Relaxed structures: P63/mmc TaS2(0001) on Pm-3n W(110)

11 cells of TaS2(0001) on 3 of W(110), with [14-50] along [1-11]; the film is strained by +4.5% and −2.0% in the plane and −0.7% along its normal. The learned potential PET-MAD placed the film on the substrate, for up to three pairs of terminations. DFT then relaxed up to 6 Å on each side of the interface, with the rest of the substrate held and the rest of the film rigid, and the same atoms of each slab alone.

The interface (44 S, 22 Ta and 96 W atoms), relaxed in r2SCAN+rVV10:
162
Lattice="5.037 7.1235 0 -10.0741 7.1235 0 0 0 38.4" pbc="T T F"
W -1.25 1.777 7.226
W -8.806 8.903 7.226
W -6.287 8.9 7.226
W -3.769 8.903 7.226
W -1.251 8.9 7.226
W 1.268 8.903 7.226
W -2.52 4.515 7.913
W 2.517 4.515 7.913
W -5.033 6.162 7.915
W 0.004 6.162 7.915
W -2.52 11.639 7.913
W -5.033 13.286 7.915
W -5.037 3.604 8.699
W 0 3.604 8.699
W -7.551 7.077 8.697
W -2.514 7.077 8.697
W 2.523 7.077 8.697
W -5.037 10.728 8.699
W 0 0.848 9.685
W -2.518 2.713 9.686
W -5.037 7.971 9.685
W 0 7.971 9.685
W -7.555 9.837 9.686
W -2.518 9.837 9.686
W -6.296 5.343 10.559
W -3.778 5.341 10.556
W -1.259 5.343 10.559
W 1.259 5.341 10.556
W 3.778 5.343 10.559
W -3.778 12.465 10.556
W 0 2.677 11.435
W -7.557 8.007 11.435
W -2.519 8.007 11.435
W 2.518 8.007 11.435
W -5.038 9.8 11.435
W -0.001 9.8 11.435
W 0 0 12.333
W -2.519 3.562 12.333
W 2.519 3.562 12.333
W -5.037 7.123 12.333
W 0 7.123 12.333
W -2.519 10.685 12.333
W -5.037 4.452 13.223
W 0 4.452 13.223
W -7.556 6.233 13.223
W -2.519 6.233 13.223
W 2.518 6.233 13.223
W -5.037 11.576 13.223
W -1.259 1.781 14.114
W 1.259 1.781 14.114
W -6.296 8.904 14.114
W -3.778 8.904 14.114
W -1.259 8.904 14.114
W 1.259 8.904 14.114
W -2.519 4.452 15.004
W 2.519 4.452 15.004
W -5.037 6.233 15.004
W 0 6.233 15.004
W -2.519 11.576 15.004
W -5.037 13.357 15.004
W 0.01 3.547 15.893
W -7.553 7.13 15.902
W -2.513 7.133 15.889
W 2.523 7.131 15.894
W -5.041 10.682 15.903
W -0.008 10.674 15.893
W 0.009 0.871 16.799
W -2.509 2.693 16.822
W -5.037 8 16.846
W 0.008 7.978 16.806
W -7.545 9.804 16.83
W -2.529 9.837 16.828
W -3.773 5.343 17.59
W -1.252 5.296 17.645
W 1.256 5.341 17.665
W -6.295 5.376 17.678
W 3.775 5.35 17.67
W -3.772 12.478 17.703
W -0.003 2.687 18.542
W 2.514 7.94 18.549
W -2.497 7.96 18.508
W -0.012 9.82 18.497
W -7.521 7.967 18.575
W -5.022 9.889 18.582
W 0.024 0.058 19.491
W 0 7.178 19.534
W -7.55 10.689 19.505
W -2.569 3.316 19.627
W -4.96 7.378 19.642
W -2.522 10.53 19.561
W -5.013 4.781 20.025
W -2.482 5.88 20.007
W 0.042 4.563 20.245
W -7.488 5.992 20.292
W 2.511 6.146 20.315
W -5.142 11.831 20.326
S 0.714 6.532 21.899
S 4.247 6.979 21.856
S -6.827 10.695 21.912
S -3.138 2.606 22.023
S -3.501 11.43 22.012
S -0.013 3.102 22.113
S -7.764 7.601 22.108
S -4.589 8.177 22.07
S -1.379 8.998 22.096
S -5.455 5.087 22.307
S -2.331 5.744 22.348
Ta 1.413 4.47 23.506
Ta 2.333 7.667 23.478
Ta -5.458 12.152 23.491
Ta 0.481 1.16 23.604
Ta -6.379 8.913 23.632
Ta -1.776 3.784 23.732
Ta -7.361 5.75 23.717
Ta -0.927 7.136 23.739
Ta -3.201 9.554 23.663
Ta -0.005 10.215 23.694
Ta -4.147 6.436 23.856
S 0.983 6.359 25.046
S 4.103 6.932 25.019
S -6.876 10.908 25.026
S -3.156 2.381 25.123
S 0.11 3.114 25.133
S -3.735 11.51 25.127
S -7.828 7.671 25.2
S -4.622 8.36 25.25
S -5.542 5.026 25.259
S -2.241 5.71 25.278
S -1.394 8.984 25.261
S -1.403 1.745 28.131
S -3.692 4.335 28.131
S -0.487 4.983 28.131
S 2.719 5.63 28.131
S -5.982 6.926 28.131
S -2.776 7.573 28.131
S 0.429 8.221 28.131
S -8.271 9.516 28.131
S -5.066 10.164 28.131
S -1.86 10.811 28.131
S -4.15 13.402 28.131
Ta 0.42 1.077 29.662
Ta -1.87 3.667 29.662
Ta 1.336 4.315 29.662
Ta -7.365 5.61 29.662
Ta -4.159 6.258 29.662
Ta -0.954 6.905 29.662
Ta 2.251 7.553 29.662
Ta -6.449 8.848 29.662
Ta -3.244 9.495 29.662
Ta -0.038 10.143 29.662
Ta -5.533 12.086 29.662
S -1.405 1.746 31.21
S -3.694 4.337 31.21
S -0.489 4.984 31.21
S 2.717 5.632 31.21
S -5.984 6.927 31.21
S -2.778 7.575 31.21
S 0.427 8.222 31.21
S -8.273 9.518 31.21
S -5.068 10.165 31.21
S -1.863 10.813 31.21
S -4.152 13.403 31.21

The strained slab of P63/mmc TaS2(0001) alone (44 S and 22 Ta atoms), relaxed in r2SCAN+rVV10:
66
Lattice="5.037 7.1235 0 -10.0741 7.1235 0 0 0 22.4" pbc="T T F"
S -3.17 2.461 6.626
S 0.036 3.108 6.626
S -5.459 5.051 6.625
S -2.255 5.699 6.626
S 0.952 6.346 6.626
S 4.157 6.994 6.626
S -7.749 7.641 6.626
S -4.543 8.29 6.625
S -1.338 8.936 6.626
S -6.833 10.879 6.626
S -3.627 11.527 6.626
Ta 0.516 1.18 8.17
Ta -1.773 3.771 8.17
Ta 1.431 4.418 8.17
Ta -7.267 5.713 8.17
Ta -4.066 6.361 8.17
Ta -0.857 7.008 8.17
Ta 2.348 7.656 8.17
Ta -6.353 8.949 8.17
Ta -3.148 9.599 8.17
Ta 0.057 10.246 8.17
Ta -5.437 12.188 8.17
S -3.169 2.46 9.707
S 0.037 3.107 9.707
S -5.458 5.05 9.708
S -2.253 5.698 9.707
S 0.953 6.345 9.707
S 4.158 6.993 9.707
S -7.748 7.64 9.708
S -4.542 8.288 9.708
S -1.337 8.935 9.708
S -6.832 10.878 9.707
S -3.626 11.526 9.708
S -1.377 1.709 12.666
S -3.667 4.3 12.666
S -0.461 4.947 12.666
S 2.744 5.595 12.666
S -5.956 6.89 12.666
S -2.751 7.537 12.666
S 0.455 8.185 12.666
S -8.246 9.48 12.666
S -5.04 10.128 12.666
S -1.835 10.775 12.666
S -4.124 13.366 12.666
Ta 0.445 1.041 14.197
Ta -1.844 3.632 14.197
Ta 1.361 4.279 14.197
Ta -7.339 5.574 14.197
Ta -4.134 6.222 14.197
Ta -0.928 6.87 14.197
Ta 2.277 7.517 14.197
Ta -6.423 8.812 14.197
Ta -3.218 9.46 14.197
Ta -0.013 10.107 14.197
Ta -5.508 12.05 14.197
S -1.379 1.711 15.745
S -3.669 4.301 15.745
S -0.463 4.949 15.745
S 2.742 5.596 15.745
S -5.958 6.891 15.745
S -2.753 7.539 15.745
S 0.452 8.187 15.745
S -8.248 9.482 15.745
S -5.043 10.129 15.745
S -1.837 10.777 15.745
S -4.127 13.367 15.745

The interface (44 S, 22 Ta and 96 W atoms), relaxed in r2SCAN+rVV10:
162
Lattice="5.037 7.1235 0 -10.0741 7.1235 0 0 0 38.4" pbc="T T F"
W -5.028 6.944 6.975
W 0.009 6.944 6.975
W -5.028 14.067 6.975
W -7.542 6.503 7.653
W -2.505 6.503 7.653
W 2.532 6.503 7.653
W -5.027 4.253 7.837
W 0.01 4.253 7.837
W -5.027 11.376 7.837
W -1.254 1.754 8.673
W -8.809 8.875 8.672
W -6.291 8.877 8.673
W -3.772 8.875 8.672
W -1.254 8.877 8.673
W 1.265 8.875 8.672
W -2.516 4.447 9.255
W 2.521 4.447 9.255
W -2.516 11.57 9.255
W -5.032 6.198 9.378
W 0.005 6.198 9.378
W -5.032 13.322 9.378
W -7.553 7.099 10.323
W -2.516 7.099 10.323
W 2.521 7.099 10.323
W 0.002 3.551 10.351
W -5.035 10.674 10.351
W 0.002 10.674 10.351
W -0.002 0.864 11.216
W -2.52 2.703 11.195
W -5.039 7.988 11.216
W -0.002 7.988 11.216
W -7.557 9.826 11.195
W -2.52 9.826 11.195
W -6.297 5.334 12.065
W -3.776 5.332 12.063
W -1.26 5.334 12.065
W 1.261 5.331 12.063
W -6.297 12.458 12.065
W -3.776 12.455 12.063
W 0 2.671 12.969
W -7.556 8.014 12.969
W -2.519 8.014 12.969
W 2.518 8.014 12.969
W -5.037 9.795 12.969
W 0 9.795 12.969
W 0 0 13.86
W -2.519 3.562 13.86
W 2.519 3.562 13.86
W -5.037 7.123 13.86
W 0 7.123 13.86
W -2.519 10.685 13.86
W -5.037 4.452 14.75
W 0 4.452 14.75
W -7.556 6.233 14.75
W -2.519 6.233 14.75
W 2.518 6.233 14.75
W -5.037 11.576 14.75
W -1.255 1.777 15.633
W 1.259 1.787 15.642
W -6.291 8.897 15.631
W -3.783 8.899 15.64
W -1.254 8.887 15.645
W 1.258 8.889 15.644
W -2.518 4.425 16.515
W 2.515 4.407 16.547
W -5.027 6.269 16.527
W -2.509 11.55 16.511
W -5.033 13.417 16.513
W 0.004 6.261 16.557
W 0.011 3.55 17.426
W -2.511 7.105 17.383
W 2.511 7.103 17.355
W -7.558 7.164 17.355
W -5.04 10.702 17.376
W 0.006 10.668 17.417
W -2.525 2.596 18.303
W -2.513 9.729 18.333
W -7.538 9.723 18.415
W -0.027 0.906 18.453
W -5.017 8.009 18.45
W -0.01 8.006 18.456
W -6.305 5.389 19.007
W -3.828 12.583 19.034
W -3.771 5.317 19.066
W -1.28 5.313 19.11
W 1.248 5.348 19.105
W 3.737 5.33 19.056
W -2.608 7.797 19.944
W -7.585 7.742 20.027
W 2.486 7.889 19.968
W -5.009 10.051 19.994
W 0.06 2.911 20.063
W -0.029 10.084 20.106
W -2.589 10.834 20.652
W -2.503 3.422 20.835
W -7.488 10.702 20.979
S 1.139 1.824 22.057
S -6.585 6.515 22.25
S 3.028 8.472 22.306
S -4.74 12.988 22.328
S -4.386 3.96 22.385
S -1.091 4.669 22.362
S 2.038 5.384 22.368
S -3.346 7.279 22.362
S -0.205 7.97 22.401
S -5.509 9.828 22.357
S -2.398 10.343 22.841
Ta -7.035 8.42 23.815
Ta -6.184 11.733 23.848
Ta -0.181 0.66 23.861
Ta -2.452 3.287 23.926
Ta 0.749 3.912 23.851
Ta -4.759 5.957 23.889
Ta -1.552 6.56 23.932
Ta 1.616 7.253 23.933
Ta -2.947 12.431 23.981
Ta -3.88 9.025 24.155
Ta -0.516 9.716 24.176
S 1.23 1.995 25.312
S -1.032 4.598 25.41
S 2.075 5.248 25.41
S -6.582 6.618 25.427
S 3.077 8.496 25.424
S -5.785 9.815 25.427
S -4.81 13.037 25.436
S -4.213 4.063 25.493
S -3.351 7.125 25.521
S -0.151 7.773 25.56
S -2.483 10.456 25.63
S -0.593 2.755 28.432
S -6.088 4.697 28.432
S -2.883 5.345 28.432
S 0.322 5.992 28.432
S 3.528 6.64 28.432
S -8.378 7.288 28.432
S -5.173 7.935 28.432
S -1.967 8.583 28.432
S 1.238 9.23 28.432
S -7.462 10.525 28.432
S -4.257 11.173 28.432
Ta -0.126 0.832 29.963
Ta -2.416 3.423 29.963
Ta 0.79 4.07 29.963
Ta -4.705 6.013 29.963
Ta -1.5 6.66 29.963
Ta 1.706 7.308 29.963
Ta -6.995 8.603 29.963
Ta -3.789 9.251 29.963
Ta -0.584 9.898 29.963
Ta -6.079 11.841 29.963
Ta -2.874 12.489 29.963
S -0.591 2.753 31.511
S -6.086 4.696 31.511
S -2.881 5.343 31.511
S 0.325 5.991 31.511
S 3.53 6.638 31.511
S -8.376 7.286 31.511
S -5.17 7.934 31.511
S -1.965 8.581 31.511
S 1.24 9.229 31.511
S -7.46 10.524 31.511
S -4.255 11.172 31.511
